Relaxed structures: R3m NiS(11-20) on R-3m RbErS2(10-14)

8 cells of NiS(11-20) on 4 of RbErS2(10-14), with [1-102] along [4-40-1]; the film is strained by +2.9% and +1.4% in the plane and −1.4% along its normal. The learned potential PET-MAD placed the film on the substrate, for up to three pairs of terminations. DFT then relaxed up to 6 Å on each side of the interface, with the rest of the substrate held and the rest of the film rigid, and the same atoms of each slab alone.

The interface (28 Er, 72 Ni, 28 Rb and 128 S atoms), relaxed in r2SCAN+rVV10:
256
Lattice="7.9986 8.9001 0 -7.9986 8.9001 0 0 0 48" pbc="T T F"
Rb -3.993 6.866 7.172
Rb 0.006 6.866 7.172
Rb 4.005 6.866 7.172
S -5.997 9.522 7.22
S -1.998 9.522 7.22
S 2.002 9.522 7.22
S 6.001 9.522 7.22
Rb 0.006 15.766 7.172
Er 0 2.354 7.664
S -1.999 4.267 7.65
S 2.001 4.267 7.65
Er -3.999 11.254 7.664
Er 0 11.254 7.664
Er 3.999 11.254 7.664
S -1.998 13.167 7.65
S 2.001 13.167 7.65
S 0.001 2.446 10.309
S -3.999 11.346 10.309
S 0.001 11.346 10.309
S 4 11.346 10.309
Er -2 4.362 10.414
Er 1.999 4.362 10.414
Rb -5.997 8.732 10.403
Rb -1.997 8.732 10.403
Rb 2.002 8.732 10.403
Rb 6.001 8.732 10.403
Er -2 13.262 10.414
Er 1.999 13.262 10.414
S -3.999 6.201 10.625
S 0 6.201 10.625
S 3.999 6.201 10.625
S 0 15.101 10.625
S -2 4.314 13.201
S 2 4.314 13.201
S -2 13.214 13.201
S 2 13.214 13.201
Rb 0 1.712 13.43
Er -3.999 6.162 13.43
Er 0 6.162 13.43
Er 3.999 6.162 13.43
Rb -3.999 10.612 13.43
Rb 0 10.612 13.43
Rb 3.999 10.612 13.43
Er 0 15.062 13.43
S -5.999 8.009 13.659
S -2 8.009 13.659
S 2 8.01 13.659
S 5.999 8.009 13.659
S -3.999 6.111 16.162
S 0 6.111 16.162
S 3.999 6.111 16.162
S 0 15.011 16.162
Rb -2 3.509 16.391
Rb 2 3.509 16.391
Er -5.999 7.959 16.391
Er -2 7.959 16.391
Er 2 7.959 16.391
Er 5.999 7.959 16.391
Rb -2 12.409 16.391
Rb 2 12.409 16.391
S 0 0.907 16.62
S -3.999 9.807 16.62
S 0 9.807 16.62
S 3.999 9.807 16.62
S -5.999 7.908 19.123
S -2 7.908 19.123
S 2 7.908 19.123
S 5.999 7.908 19.123
Er 0 0.856 19.352
Rb -3.999 5.306 19.352
Rb 0 5.306 19.352
Rb 3.999 5.306 19.352
Er -3.999 9.756 19.352
Er 0 9.756 19.352
Er 3.999 9.756 19.352
Rb 0 14.206 19.352
S -2 2.704 19.581
S 2 2.704 19.581
S -2 11.604 19.581
S 2 11.604 19.581
S 0.004 0.809 22.078
S -3.966 9.72 22.082
S 0.004 9.716 22.11
S 3.981 9.71 22.094
Rb 5.999 7.152 22.248
Er -2.011 2.635 22.311
Er 1.992 2.622 22.315
Rb -5.992 7.135 22.285
Er -1.968 11.569 22.316
Er 2.018 11.572 22.324
Rb -1.98 7.128 22.431
S 3.976 4.514 22.507
Rb 2.011 7.148 22.491
S 0.02 13.427 22.499
S -3.953 4.535 22.567
S -0.001 4.511 22.675
S -2.077 2.526 24.951
S 2.077 2.544 24.988
S 1.973 11.575 25.015
S -1.946 11.618 25.066
Er -3.949 13.335 25.127
Er 0.048 13.525 25.189
Er -0.015 4.161 25.347
Rb -3.88 8.928 25.28
Er 3.987 13.352 25.276
S -2.083 15.214 25.251
Rb -0.089 9.078 25.387
S 2.119 15.245 25.371
Rb -0.004 17.773 25.44
Rb 3.884 9.003 25.681
S 1.92 5.976 25.898
S -1.838 6.035 26.184
S -0.399 2.295 27.93
S 4.4 12.267 27.914
S 1.372 13.22 27.902
S -5.306 9.874 27.994
S 4.177 6.87 28.133
S 0.931 7.872 28.061
S -2.191 8.881 28.089
Ni 1.522 5.805 28.175
S -1.073 14.576 28.159
Ni -1.242 6.833 28.362
Ni -7.367 9.296 28.6
Ni 5.572 10.49 28.588
Ni 2.477 11.474 28.628
Ni -3.292 13.715 28.603
Ni -4.254 8.05 28.677
Ni -0.539 12.501 28.651
S 2.694 4.207 29.097
S 3.582 9.717 29.166
S 0.528 10.756 29.253
S -6.309 7.569 29.371
S 6.656 8.825 29.414
S -0.092 5.307 29.584
S -3.12 6.392 29.589
Ni 2.712 7.695 29.574
Ni -0.328 8.794 29.621
S -2.404 12.037 29.561
Ni 5.758 6.826 29.692
Ni -6.002 11.083 29.735
Ni 0.702 14.451 29.663
Ni -0.911 3.336 29.817
Ni -3.143 10.006 29.78
Ni 3.985 13.313 29.819
Ni 2.106 5.671 30.733
Ni -0.89 6.867 30.923
Ni 3.815 10.951 30.912
Ni 1.273 11.907 30.888
Ni -6.619 9.102 31.032
Ni -3.707 8.019 31.083
Ni 6.37 10.294 31.066
Ni -2.746 13.662 31.078
S 2.261 13.744 31.124
S 4.108 6.791 31.221
S 1.141 7.889 31.177
S -0.878 14.833 31.177
S 0.389 2.26 31.275
S -2.611 3.449 31.26
S -1.777 9.015 31.276
S -4.709 10.109 31.289
S 2.313 4.505 32.702
S 0.483 11.18 32.733
S -0.678 5.649 32.787
S -3.654 6.744 32.835
S -6.654 7.855 32.807
S 6.358 8.986 32.808
S 3.412 10.016 32.757
S -2.61 12.348 32.808
Ni 0.338 3.527 33.124
Ni -2.662 4.64 33.124
Ni 4.337 7.977 33.124
Ni 1.338 9.09 33.124
Ni -1.662 10.202 33.124
Ni -4.661 11.315 33.124
Ni 2.338 14.652 33.124
Ni -0.662 15.765 33.124
S 1.353 1.944 34.359
S -1.647 3.057 34.359
Ni 1.11 5.561 34.36
S 5.352 6.394 34.359
Ni -1.89 6.673 34.36
S 2.353 7.506 34.359
Ni -4.889 7.786 34.36
S -0.647 8.619 34.359
Ni -7.889 8.898 34.36
S -3.646 9.732 34.359
Ni 5.109 10.011 34.36
Ni 2.109 11.123 34.36
Ni -0.89 12.236 34.36
S 3.353 13.069 34.359
Ni -3.889 13.348 34.36
S 0.353 14.182 34.359
Ni 0.337 3.525 35.597
Ni -2.663 4.638 35.597
Ni 4.336 7.975 35.597
Ni 1.337 9.088 35.597
Ni -1.663 10.2 35.597
Ni -4.662 11.313 35.597
Ni 2.337 14.65 35.597
Ni -0.663 15.763 35.597
S 2.346 4.532 35.927
S -0.654 5.644 35.927
S -3.653 6.757 35.927
S -6.653 7.869 35.927
S 6.345 8.982 35.927
S 3.345 10.094 35.927
S 0.346 11.207 35.927
S -2.653 12.319 35.927
S 0.256 2.374 37.484
S -2.743 3.486 37.484
S 4.256 6.824 37.484
S 1.256 7.936 37.484
S -1.743 9.049 37.484
S -4.743 10.161 37.484
S 2.256 13.499 37.484
S -0.744 14.611 37.484
Ni 2.359 5.787 37.687
Ni -0.641 6.899 37.687
Ni -3.64 8.011 37.687
Ni -6.639 9.124 37.687
Ni 6.358 10.236 37.687
Ni 3.359 11.349 37.687
Ni 0.359 12.462 37.687
Ni -2.64 13.574 37.687
Ni 1.845 2.222 38.989
Ni -1.155 3.335 38.989
Ni 5.844 6.672 38.989
Ni 2.844 7.785 38.989
Ni -0.155 8.897 38.989
Ni -3.155 10.01 38.989
Ni 3.844 13.347 38.989
Ni 0.845 14.46 38.989
S 2.479 4.274 39.315
S -0.52 5.387 39.315
S -3.52 6.499 39.315
S -6.519 7.612 39.315
S 6.478 8.724 39.315
S 3.479 9.837 39.315
S 0.48 10.949 39.315
S -2.52 12.062 39.315
Ni 1.397 5.971 40.104
Ni -1.603 7.084 40.104
Ni -4.602 8.197 40.104
Ni -7.601 9.309 40.104
Ni 5.396 10.422 40.104
Ni 2.397 11.534 40.104
Ni -0.603 12.647 40.104
Ni -3.602 13.759 40.104
S -0.635 2.209 40.82
S 3.364 6.659 40.82
S 0.364 7.771 40.82
S -2.635 8.884 40.82
S -5.635 9.996 40.82
S 4.364 12.221 40.82
S 1.364 13.334 40.82
S -1.635 14.446 40.82

The strained slab of R3m NiS(11-20) alone (72 Ni and 72 S atoms), relaxed in r2SCAN+rVV10:
144
Lattice="7.9986 8.9001 0 -7.9986 8.9001 0 0 0 25.92" pbc="T T F"
S -0.859 2.095 6.54
S 3.14 6.546 6.539
S 0.14 7.658 6.54
S -2.858 8.771 6.54
S -5.858 9.883 6.539
S 4.14 12.108 6.54
S 1.141 13.221 6.539
S -1.859 14.333 6.539
Ni 0.13 0.259 7.189
Ni 4.129 4.71 7.19
Ni 1.13 5.821 7.187
Ni -1.87 6.935 7.19
Ni -4.869 8.047 7.187
Ni 5.129 10.271 7.188
Ni 2.13 11.384 7.189
Ni -0.87 12.497 7.187
S 2.173 4.063 7.843
S -0.826 5.176 7.844
S -3.826 6.288 7.843
S 6.172 8.513 7.844
S 3.173 9.626 7.843
S 0.173 10.739 7.843
S -2.825 11.851 7.844
S 1.174 16.301 7.843
Ni 1.454 2.062 8.361
Ni -1.545 3.175 8.36
Ni 5.454 6.512 8.361
Ni 2.454 7.625 8.36
Ni -0.545 8.737 8.361
Ni -3.545 9.85 8.36
Ni 3.454 13.187 8.361
Ni 0.455 14.3 8.36
Ni 2.865 5.318 9.438
Ni -0.126 6.427 9.437
Ni -3.135 7.543 9.438
Ni -6.125 8.652 9.437
Ni 6.865 9.767 9.438
Ni 3.871 10.878 9.437
Ni 0.867 11.992 9.438
Ni -2.126 13.103 9.437
S -0.037 2.596 9.824
S -3.036 3.71 9.824
S 3.962 7.046 9.824
S 0.964 8.16 9.824
S -2.037 9.271 9.824
S -5.035 10.385 9.824
S 1.963 13.722 9.824
S -1.035 14.835 9.824
S 2.49 4.493 11.346
S -0.509 5.606 11.345
S -3.508 6.718 11.346
S -6.507 7.831 11.345
S 6.49 8.943 11.346
S 3.491 10.056 11.345
S 0.491 11.168 11.346
S -2.508 12.281 11.345
Ni 0.375 3.543 11.698
Ni -2.625 4.656 11.698
Ni 4.374 7.994 11.698
Ni 1.375 9.106 11.698
Ni -1.625 10.219 11.698
Ni -4.624 11.331 11.698
Ni 2.374 14.669 11.698
Ni -0.625 15.781 11.698
S 1.39 1.96 12.933
S -1.61 3.073 12.933
Ni 1.147 5.577 12.933
S 5.389 6.41 12.933
Ni -1.853 6.689 12.933
S 2.39 7.523 12.933
Ni -4.852 7.802 12.933
S -0.61 8.635 12.933
Ni -7.852 8.914 12.933
S -3.609 9.748 12.933
Ni 5.146 10.027 12.933
Ni 2.146 11.139 12.933
Ni -0.853 12.252 12.933
S 3.389 13.085 12.933
Ni -3.853 13.364 12.933
S 0.39 14.198 12.933
Ni 0.374 3.541 14.171
Ni -2.626 4.654 14.171
Ni 4.373 7.991 14.171
Ni 1.374 9.104 14.171
Ni -1.626 10.216 14.171
Ni -4.625 11.329 14.171
Ni 2.373 14.666 14.171
Ni -0.626 15.779 14.171
S 2.383 4.548 14.501
S -0.617 5.66 14.501
S -3.616 6.773 14.501
S -6.616 7.886 14.501
S 6.382 8.998 14.501
S 3.382 10.111 14.501
S 0.383 11.223 14.501
S -2.617 12.335 14.501
S 0.293 2.39 16.058
S -2.706 3.502 16.058
S 4.293 6.84 16.058
S 1.293 7.952 16.058
S -1.706 9.065 16.058
S -4.706 10.178 16.058
S 2.293 13.515 16.058
S -0.707 14.627 16.058
Ni 2.396 5.803 16.26
Ni -0.604 6.915 16.26
Ni -3.603 8.028 16.26
Ni -6.603 9.14 16.26
Ni 6.395 10.253 16.26
Ni 3.396 11.365 16.26
Ni 0.396 12.478 16.26
Ni -2.603 13.59 16.26
Ni 1.881 2.239 17.563
Ni -1.118 3.351 17.563
Ni 5.881 6.689 17.563
Ni 2.881 7.801 17.563
Ni -0.118 8.914 17.563
Ni -3.118 10.026 17.563
Ni 3.881 13.364 17.563
Ni 0.882 14.476 17.563
S 2.516 4.291 17.889
S -0.484 5.403 17.889
S -3.483 6.516 17.889
S -6.482 7.628 17.889
S 6.515 8.741 17.889
S 3.516 9.853 17.889
S 0.516 10.966 17.889
S -2.483 12.078 17.889
Ni 1.434 5.988 18.677
Ni -1.566 7.1 18.677
Ni -4.565 8.213 18.677
Ni -7.565 9.325 18.677
Ni 5.433 10.438 18.677
Ni 2.434 11.55 18.677
Ni -0.566 12.663 18.677
Ni -3.565 13.775 18.677
S -0.599 2.225 19.394
S 3.401 6.675 19.394
S 0.401 7.788 19.394
S -2.598 8.9 19.394
S -5.598 10.013 19.394
S 4.401 12.238 19.394
S 1.401 13.35 19.394
S -1.598 14.463 19.394
